Relaxed structures from a DFT study of V on Mo's site at the 1/2⟨111⟩ 71° mixed dislocation in Mo (Im-3m)

They can include metastable forms and reference structures, such as a clean host or a free molecule. Learned potentials proposed many of the starting structures, and made any amorphous part.

The defect in the dipole's cell (Mo608V), relaxed in PBEsol with the first 426 atoms held:
609
Lattice="37.2058 0 -0.4518 1.2365 31.0146 0.4354 0 0 8.1315" pbc="T T T"
Mo 36.503 13.11 -0.17
Mo 32.739 15.192 -0.154
Mo 25.064 1.937 -0.149
Mo 32.927 1.933 -0.083
Mo 28.993 4.07 -0.117
Mo 36.82 4.25 -0.085
Mo 21.181 4.267 -0.144
Mo 25.13 6.333 -0.12
Mo 32.86 6.316 -0.112
Mo 17.371 6.608 -0.111
Mo 28.992 8.49 -0.117
Mo 36.648 8.634 -0.127
Mo 21.357 8.67 -0.1
Mo 32.789 10.741 -0.128
Mo 25.204 10.775 -0.101
Mo 28.992 12.929 -0.115
Mo 21.506 13.174 -0.055
Mo 25.257 15.262 -0.067
Mo 13.905 9.036 0.001
Mo 17.725 11.089 -0.047
Mo 21.602 17.72 0.013
Mo 25.364 19.785 -0.009
Mo 10.41 11.468 0.111
Mo 25.914 24.302 0.098
Mo 22.092 26.64 0.133
Mo 6.924 9.01 0.228
Mo 2.95 15.581 0.2
Mo 26.207 28.594 0.22
Mo 22.271 30.952 0.219
Mo 3.434 6.584 0.337
Mo 3.089 11.046 0.273
Mo 30.236 26.26 0.323
Mo 30.23 30.675 0.32
Mo 3.693 2.279 0.429
Mo 7.634 4.643 0.438
Mo 34.261 28.602 0.422
Mo 38.205 30.953 0.424
Mo 34.562 24.32 0.545
Mo 11.747 2.535 0.604
Mo 19.779 2.158 0.719
Mo 15.888 4.507 0.737
Mo 11.963 6.821 0.708
Mo 35.222 15.301 0.719
Mo 35.098 19.82 0.652
Mo 31.366 21.813 0.748
Mo 27.685 1.873 0.775
Mo 35.569 2.031 0.842
Mo 31.592 4.093 0.797
Mo 23.794 4.17 0.767
Mo 27.705 6.286 0.785
Mo 35.445 6.386 0.794
Mo 19.969 6.503 0.786
Mo 31.546 8.502 0.784
Mo 23.896 8.584 0.795
Mo 16.336 8.886 0.841
Mo 27.727 10.72 0.792
Mo 35.31 10.815 0.764
Mo 20.198 10.967 0.831
Mo 31.505 12.939 0.774
Mo 23.987 13.062 0.827
Mo 27.742 15.172 0.808
Mo 31.481 17.376 0.753
Mo 27.792 19.628 0.838
Mo 20.321 15.509 0.894
Mo 24.059 17.587 0.887
Mo 24.305 22.133 0.948
Mo 9.275 9.206 1.041
Mo 12.848 11.391 0.952
Mo 1.182 26.657 0.961
Mo 5.542 11.198 1.137
Mo 1.664 17.777 1.082
Mo 28.678 24.198 1.081
Mo 24.753 26.512 1.052
Mo 20.862 28.861 1.069
Mo 24.936 30.825 1.146
Mo 6.079 6.699 1.244
Mo 1.978 8.735 1.219
Mo 1.771 13.242 1.159
Mo 28.894 28.484 1.185
Mo 2.253 4.361 1.279
Mo 32.871 30.719 1.268
Mo 2.436 0.066 1.365
Mo 6.379 2.417 1.367
Mo 33.007 26.376 1.351
Mo 36.948 28.74 1.36
Mo 10.405 4.759 1.465
Mo 37.551 19.973 1.516
Mo 37.207 24.435 1.452
Mo 18.37 0.067 1.57
Mo 22.428 2.039 1.639
Mo 14.434 2.425 1.569
Mo 37.691 15.438 1.589
Mo 33.953 17.482 1.607
Mo 33.717 22.009 1.561
Mo 30.302 1.872 1.702
Mo 26.396 4.1 1.68
Mo 34.199 4.157 1.712
Mo 18.549 4.379 1.656
Mo 30.28 6.28 1.691
Mo 22.553 6.41 1.687
Mo 14.726 6.717 1.691
Mo 26.442 8.519 1.693
Mo 34.1 8.553 1.686
Mo 18.83 8.77 1.719
Mo 30.258 10.707 1.687
Mo 22.694 10.862 1.719
Mo 26.483 12.975 1.71
Mo 34.012 13.005 1.66
Mo 30.241 15.144 1.683
Mo 30.231 19.551 1.678
Mo 15.277 11.234 1.798
Mo 19.039 13.299 1.776
Mo 22.786 15.382 1.77
Mo 26.517 17.452 1.752
Mo 22.916 19.93 1.836
Mo 26.736 21.983 1.788
Mo 11.562 9.219 1.891
Mo 23.269 24.411 1.9
Mo 7.973 11.368 1.982
Mo 4.231 13.387 2.03
Mo 27.464 26.366 2.005
Mo 23.527 28.731 1.992
Mo 0.83 6.478 2.149
Mo 4.482 8.855 2.097
Mo 0.609 10.919 2.105
Mo 27.591 30.718 2.084
Mo 1.02 2.149 2.216
Mo 4.919 4.491 2.198
Mo 8.834 6.815 2.218
Mo 31.571 28.487 2.169
Mo 35.532 30.827 2.206
Mo 9.07 2.532 2.331
Mo 31.807 24.203 2.282
Mo 35.722 26.528 2.302
Mo 36.159 22.164 2.403
Mo 17.114 2.289 2.507
Mo 13.177 4.653 2.495
Mo 36.503 13.11 2.54
Mo 36.41 17.632 2.47
Mo 32.668 19.651 2.517
Mo 25.064 1.937 2.562
Mo 32.927 1.933 2.628
Mo 28.993 4.07 2.593
Mo 36.82 4.25 2.625
Mo 21.181 4.267 2.567
Mo 25.13 6.333 2.59
Mo 32.86 6.316 2.599
Mo 17.371 6.608 2.6
Mo 28.992 8.49 2.594
Mo 36.648 8.634 2.584
Mo 21.357 8.67 2.61
Mo 32.789 10.741 2.583
Mo 25.204 10.775 2.61
Mo 28.992 12.929 2.596
Mo 32.739 15.192 2.556
Mo 25.257 15.262 2.644
Mo 28.991 17.365 2.607
Mo 29.079 21.8 2.609
Mo 13.905 9.036 2.712
Mo 17.725 11.089 2.663
Mo 21.506 13.174 2.656
Mo 21.602 17.72 2.723
Mo 25.364 19.785 2.702
Mo 2.414 28.87 2.735
Mo 10.41 11.467 2.822
Mo 25.915 24.302 2.808
Mo 22.092 26.64 2.843
Mo 6.924 9.01 2.939
Mo 2.95 15.581 2.911
Mo 26.207 28.594 2.931
Mo 22.271 30.952 2.93
Mo 3.434 6.584 3.047
Mo 3.089 11.046 2.983
Mo 30.236 26.26 3.034
Mo 30.23 30.675 3.031
Mo 3.693 2.279 3.139
Mo 7.634 4.643 3.148
Mo 34.261 28.602 3.132
Mo 38.205 30.953 3.135
Mo 11.747 2.535 3.315
Mo 34.562 24.32 3.256
Mo 19.779 2.158 3.43
Mo 15.888 4.507 3.448
Mo 11.963 6.821 3.419
Mo 35.222 15.301 3.429
Mo 35.098 19.82 3.363
Mo 27.685 1.873 3.485
Mo 31.592 4.093 3.508
Mo 23.794 4.17 3.477
Mo 27.705 6.286 3.495
Mo 35.445 6.386 3.505
Mo 19.969 6.503 3.497
Mo 31.546 8.502 3.495
Mo 23.896 8.584 3.505
Mo 27.727 10.72 3.502
Mo 35.31 10.815 3.475
Mo 20.198 10.967 3.542
Mo 31.505 12.939 3.485
Mo 23.987 13.062 3.537
Mo 27.742 15.172 3.518
Mo 31.481 17.376 3.464
Mo 27.792 19.628 3.548
Mo 31.366 21.813 3.458
Mo 35.569 2.031 3.553
Mo 16.336 8.886 3.552
Mo 20.321 15.509 3.605
Mo 24.059 17.587 3.598
Mo 12.848 11.391 3.662
Mo 24.305 22.133 3.658
Mo 1.182 26.657 3.671
Mo 9.274 9.205 3.752
Mo 5.542 11.198 3.848
Mo 1.664 17.777 3.792
Mo 28.677 24.197 3.791
Mo 24.753 26.512 3.762
Mo 20.862 28.861 3.78
Mo 1.978 8.735 3.929
Mo 1.771 13.242 3.869
Mo 28.894 28.484 3.895
Mo 24.936 30.825 3.857
Mo 2.253 4.361 3.99
Mo 6.079 6.699 3.954
Mo 32.871 30.719 3.978
Mo 2.436 0.066 4.075
Mo 6.379 2.417 4.078
Mo 33.007 26.376 4.062
Mo 36.948 28.74 4.071
Mo 10.405 4.759 4.176
Mo 37.551 19.973 4.227
Mo 37.207 24.435 4.163
Mo 18.37 0.067 4.28
Mo 22.428 2.039 4.349
Mo 14.434 2.425 4.279
Mo 37.691 15.438 4.299
Mo 33.953 17.482 4.318
Mo 33.717 22.009 4.271
Mo 30.302 1.872 4.413
Mo 26.396 4.1 4.39
Mo 34.199 4.157 4.423
Mo 18.549 4.379 4.367
Mo 30.28 6.28 4.402
Mo 22.553 6.41 4.398
Mo 14.726 6.717 4.402
Mo 26.442 8.519 4.404
Mo 34.1 8.553 4.396
Mo 18.83 8.77 4.429
Mo 30.258 10.707 4.397
Mo 22.694 10.862 4.429
Mo 26.483 12.975 4.42
Mo 34.012 13.005 4.37
Mo 30.241 15.144 4.393
Mo 30.231 19.551 4.388
Mo 15.277 11.234 4.509
Mo 19.039 13.299 4.487
Mo 22.786 15.382 4.48
Mo 26.517 17.452 4.462
Mo 22.916 19.93 4.547
Mo 26.736 21.983 4.498
Mo 11.562 9.219 4.602
Mo 23.269 24.411 4.61
Mo 7.973 11.368 4.693
Mo 4.231 13.387 4.741
Mo 27.464 26.366 4.715
Mo 23.527 28.731 4.703
Mo 4.482 8.855 4.808
Mo 0.609 10.919 4.816
Mo 27.591 30.718 4.794
Mo 1.02 2.149 4.926
Mo 4.919 4.491 4.909
Mo 0.83 6.478 4.86
Mo 8.834 6.815 4.928
Mo 31.571 28.487 4.879
Mo 35.532 30.827 4.917
Mo 9.07 2.532 5.041
Mo 31.806 24.204 4.992
Mo 35.722 26.528 5.012
Mo 36.159 22.164 5.113
Mo 17.114 2.289 5.218
Mo 13.177 4.653 5.205
Mo 36.41 17.632 5.18
Mo 32.668 19.651 5.228
Mo 25.064 1.937 5.272
Mo 32.927 1.933 5.338
Mo 28.993 4.07 5.304
Mo 36.82 4.25 5.336
Mo 21.181 4.267 5.277
Mo 25.13 6.333 5.301
Mo 32.86 6.316 5.309
Mo 17.371 6.608 5.31
Mo 28.992 8.49 5.304
Mo 36.648 8.634 5.294
Mo 21.357 8.67 5.321
Mo 32.788 10.741 5.293
Mo 25.204 10.775 5.32
Mo 28.992 12.929 5.307
Mo 36.503 13.11 5.251
Mo 32.739 15.192 5.267
Mo 28.991 17.365 5.318
Mo 29.079 21.8 5.319
Mo 13.905 9.036 5.422
Mo 17.725 11.089 5.374
Mo 21.506 13.174 5.366
Mo 25.257 15.262 5.354
Mo 21.602 17.721 5.434
Mo 25.364 19.785 5.412
Mo 2.414 28.87 5.445
Mo 10.41 11.467 5.532
Mo 25.914 24.302 5.519
Mo 6.924 9.01 5.649
Mo 2.95 15.581 5.621
Mo 22.092 26.64 5.554
Mo 26.207 28.594 5.641
Mo 22.271 30.952 5.64
Mo 3.089 11.046 5.694
Mo 30.235 26.26 5.744
Mo 30.23 30.675 5.741
Mo 3.693 2.279 5.85
Mo 3.434 6.584 5.758
Mo 34.261 28.602 5.843
Mo 38.205 30.953 5.845
Mo 7.634 4.642 5.859
Mo 11.747 2.535 6.025
Mo 34.561 24.32 5.966
Mo 19.779 2.158 6.14
Mo 11.963 6.821 6.129
Mo 35.222 15.301 6.14
Mo 35.098 19.82 6.073
Mo 27.685 1.873 6.196
Mo 31.592 4.093 6.218
Mo 23.794 4.17 6.188
Mo 15.888 4.507 6.158
Mo 27.705 6.286 6.206
Mo 35.445 6.386 6.215
Mo 19.969 6.503 6.207
Mo 31.546 8.502 6.205
Mo 23.896 8.584 6.216
Mo 27.727 10.72 6.213
Mo 35.31 10.815 6.185
Mo 31.505 12.939 6.195
Mo 23.987 13.062 6.248
Mo 27.742 15.172 6.229
Mo 31.481 17.376 6.174
Mo 31.366 21.813 6.169
Mo 35.569 2.031 6.263
Mo 16.336 8.886 6.262
Mo 20.198 10.967 6.252
Mo 20.321 15.509 6.315
Mo 24.059 17.587 6.308
Mo 27.792 19.628 6.259
Mo 12.848 11.39 6.373
Mo 24.305 22.133 6.369
Mo 1.182 26.657 6.382
Mo 9.274 9.206 6.463
Mo 1.664 17.777 6.503
Mo 28.677 24.197 6.502
Mo 24.753 26.512 6.473
Mo 20.862 28.861 6.49
Mo 1.978 8.735 6.64
Mo 5.542 11.198 6.558
Mo 1.771 13.242 6.58
Mo 28.894 28.484 6.606
Mo 24.936 30.826 6.567
Mo 2.253 4.361 6.7
Mo 6.079 6.699 6.665
Mo 32.871 30.719 6.689
Mo 2.436 0.066 6.786
Mo 6.379 2.417 6.789
Mo 33.007 26.376 6.772
Mo 36.948 28.74 6.781
Mo 10.405 4.758 6.887
Mo 37.551 19.973 6.937
Mo 37.207 24.435 6.873
Mo 18.37 0.067 6.991
Mo 14.434 2.425 6.99
Mo 37.691 15.438 7.009
Mo 33.953 17.482 7.028
Mo 33.717 22.009 6.981
Mo 30.302 1.872 7.124
Mo 22.428 2.039 7.06
Mo 26.396 4.1 7.101
Mo 34.199 4.157 7.134
Mo 18.549 4.379 7.078
Mo 30.28 6.28 7.113
Mo 22.553 6.41 7.109
Mo 14.726 6.717 7.113
Mo 26.442 8.519 7.115
Mo 34.1 8.553 7.107
Mo 18.83 8.77 7.14
Mo 30.258 10.707 7.108
Mo 22.694 10.862 7.14
Mo 26.483 12.975 7.131
Mo 34.012 13.005 7.081
Mo 30.241 15.144 7.104
Mo 30.231 19.551 7.098
Mo 15.277 11.234 7.22
Mo 19.039 13.299 7.198
Mo 22.786 15.382 7.191
Mo 26.517 17.452 7.172
Mo 26.736 21.983 7.208
Mo 11.562 9.219 7.313
Mo 22.916 19.93 7.257
Mo 23.269 24.411 7.32
Mo 7.973 11.368 7.404
Mo 27.464 26.366 7.425
Mo 23.527 28.731 7.413
Mo 4.482 8.855 7.519
Mo 0.609 10.919 7.527
Mo 4.231 13.387 7.452
Mo 27.591 30.718 7.504
Mo 1.02 2.149 7.637
Mo 4.919 4.491 7.62
Mo 0.83 6.478 7.571
Mo 8.834 6.815 7.639
Mo 31.571 28.487 7.589
Mo 35.532 30.827 7.627
Mo 31.807 24.204 7.702
Mo 35.722 26.528 7.722
Mo 9.07 2.532 7.752
Mo 36.159 22.164 7.823
Mo 17.114 2.289 7.929
Mo 13.177 4.653 7.916
Mo 36.41 17.632 7.89
Mo 32.668 19.651 7.938
Mo 28.991 17.365 8.028
Mo 29.078 21.8 8.029
Mo 2.414 28.87 8.156
Mo 14.124 13.568 0.037
Mo 17.855 15.638 0.019
Mo 10.4 15.877 0.106
Mo 21.81 22.249 0.071
Mo 6.689 13.537 0.183
Mo 7.77 0.299 0.521
Mo 15.705 0.193 0.642
Mo 16.581 13.433 0.901
Mo 5.073 28.986 0.947
Mo 9.16 13.644 1.036
Mo 12.898 15.85 0.981
Mo 16.652 17.959 0.962
Mo 9.139 18.084 1.014
Mo 20.442 20.052 0.958
Mo 5.334 20.205 1.024
Mo 12.905 20.314 1.001
Mo 1.458 22.284 1.022
Mo 16.74 22.435 0.994
Mo 9.114 22.516 1.009
Mo 20.671 24.515 1.003
Mo 5.2 24.631 0.994
Mo 12.926 24.716 1.009
Mo 16.844 26.847 1.021
Mo 9.053 26.921 0.992
Mo 12.955 29.142 1.013
Mo 5.42 15.719 1.07
Mo 10.411 0.342 1.469
Mo 19.134 17.846 1.843
Mo 11.65 13.655 1.893
Mo 7.904 15.829 1.943
Mo 15.383 15.759 1.855
Mo 11.65 18.096 1.903
Mo 15.432 20.247 1.89
Mo 7.857 20.28 1.916
Mo 19.281 22.349 1.889
Mo 3.997 22.384 1.915
V 11.649 22.528 1.906
Mo 7.786 24.7 1.9
Mo 15.506 24.683 1.909
Mo 3.823 26.768 1.874
Mo 19.459 26.751 1.932
Mo 11.648 26.942 1.906
Mo 7.716 29.083 1.872
Mo 15.575 29.079 1.937
Mo 4.14 17.909 1.959
Mo 5.109 0.192 2.294
Mo 13.05 0.3 2.416
Mo 14.124 13.568 2.748
Mo 17.855 15.638 2.729
Mo 10.4 15.878 2.817
Mo 6.632 18.016 2.84
Mo 14.156 18.048 2.79
Mo 2.827 20.1 2.846
Mo 17.945 20.159 2.781
Mo 10.393 20.327 2.808
Mo 21.81 22.249 2.781
Mo 6.547 22.465 2.814
Mo 14.18 22.5 2.801
Mo 2.606 24.54 2.802
Mo 18.085 24.608 2.812
Mo 10.37 24.722 2.803
Mo 6.445 26.86 2.787
Mo 14.242 26.914 2.819
Mo 10.34 29.143 2.797
Mo 6.689 13.537 2.893
Mo 18.212 28.979 2.86
Mo 7.77 0.299 3.232
Mo 15.705 0.193 3.353
Mo 16.581 13.433 3.612
Mo 9.16 13.644 3.747
Mo 12.898 15.849 3.691
Mo 16.653 17.958 3.672
Mo 9.14 18.086 3.724
Mo 20.442 20.052 3.668
Mo 5.334 20.205 3.735
Mo 12.908 20.31 3.702
Mo 1.458 22.284 3.732
Mo 16.738 22.435 3.703
Mo 9.109 22.516 3.708
Mo 20.671 24.515 3.713
Mo 5.199 24.632 3.705
Mo 12.928 24.72 3.708
Mo 16.845 26.848 3.732
Mo 9.054 26.92 3.701
Mo 5.073 28.986 3.657
Mo 12.955 29.143 3.724
Mo 5.42 15.719 3.781
Mo 10.411 0.342 4.179
Mo 11.65 13.655 4.603
Mo 15.384 15.758 4.566
Mo 19.134 17.845 4.554
Mo 11.65 18.094 4.613
Mo 15.433 20.245 4.6
Mo 7.856 20.28 4.627
Mo 19.282 22.349 4.599
Mo 3.996 22.384 4.626
Mo 11.649 22.528 4.606
Mo 7.785 24.7 4.61
Mo 15.507 24.684 4.619
Mo 3.823 26.768 4.584
Mo 19.459 26.751 4.643
Mo 11.648 26.944 4.616
Mo 7.716 29.085 4.582
Mo 15.576 29.08 4.648
Mo 7.903 15.828 4.653
Mo 4.139 17.909 4.67
Mo 5.11 0.191 5.004
Mo 13.05 0.3 5.126
Mo 17.855 15.637 5.439
Mo 14.124 13.568 5.458
Mo 10.4 15.878 5.527
Mo 6.632 18.016 5.55
Mo 14.157 18.047 5.5
Mo 17.945 20.159 5.49
Mo 10.385 20.314 5.523
Mo 21.81 22.249 5.491
Mo 6.546 22.465 5.524
Mo 14.196 22.499 5.516
Mo 2.606 24.541 5.512
Mo 18.085 24.608 5.522
Mo 10.363 24.735 5.518
Mo 6.445 26.86 5.497
Mo 14.242 26.915 5.53
Mo 10.34 29.143 5.507
Mo 6.689 13.537 5.603
Mo 2.827 20.1 5.556
Mo 18.212 28.98 5.57
Mo 7.77 0.299 5.943
Mo 15.705 0.193 6.064
Mo 16.581 13.433 6.323
Mo 12.898 15.849 6.402
Mo 16.652 17.959 6.384
Mo 9.138 18.083 6.435
Mo 20.442 20.052 6.379
Mo 5.334 20.205 6.446
Mo 12.912 20.301 6.419
Mo 1.458 22.284 6.443
Mo 16.741 22.435 6.415
Mo 9.099 22.516 6.426
Mo 20.671 24.515 6.424
Mo 5.2 24.631 6.416
Mo 12.934 24.729 6.425
Mo 16.844 26.847 6.443
Mo 9.052 26.922 6.413
Mo 5.073 28.987 6.368
Mo 12.955 29.142 6.435
Mo 9.16 13.643 6.457
Mo 5.42 15.718 6.492
Mo 10.411 0.342 6.89
Mo 11.65 13.655 7.313
Mo 15.384 15.758 7.276
Mo 19.134 17.845 7.264
Mo 11.649 18.094 7.325
Mo 15.434 20.246 7.311
Mo 7.857 20.279 7.338
Mo 19.282 22.349 7.31
Mo 3.995 22.384 7.336
Mo 11.649 22.528 7.338
Mo 7.785 24.701 7.322
Mo 15.507 24.683 7.331
Mo 3.822 26.768 7.295
Mo 11.648 26.944 7.327
Mo 7.716 29.084 7.293
Mo 7.903 15.828 7.364
Mo 4.139 17.909 7.38
Mo 19.459 26.751 7.353
Mo 15.576 29.08 7.358
Mo 5.11 0.191 7.715
Mo 13.05 0.3 7.837
Mo 14.155 18.05 8.212
Mo 17.946 20.158 8.202
Mo 10.39 20.323 8.24
Mo 6.549 22.465 8.236
Mo 14.185 22.5 8.234
Mo 2.606 24.54 8.223
Mo 18.086 24.608 8.233
Mo 10.368 24.726 8.235
Mo 6.444 26.86 8.208
Mo 14.24 26.913 8.242
Mo 10.34 29.144 8.218
Mo 6.631 18.016 8.261
Mo 2.827 20.1 8.267
Mo 18.212 28.979 8.281
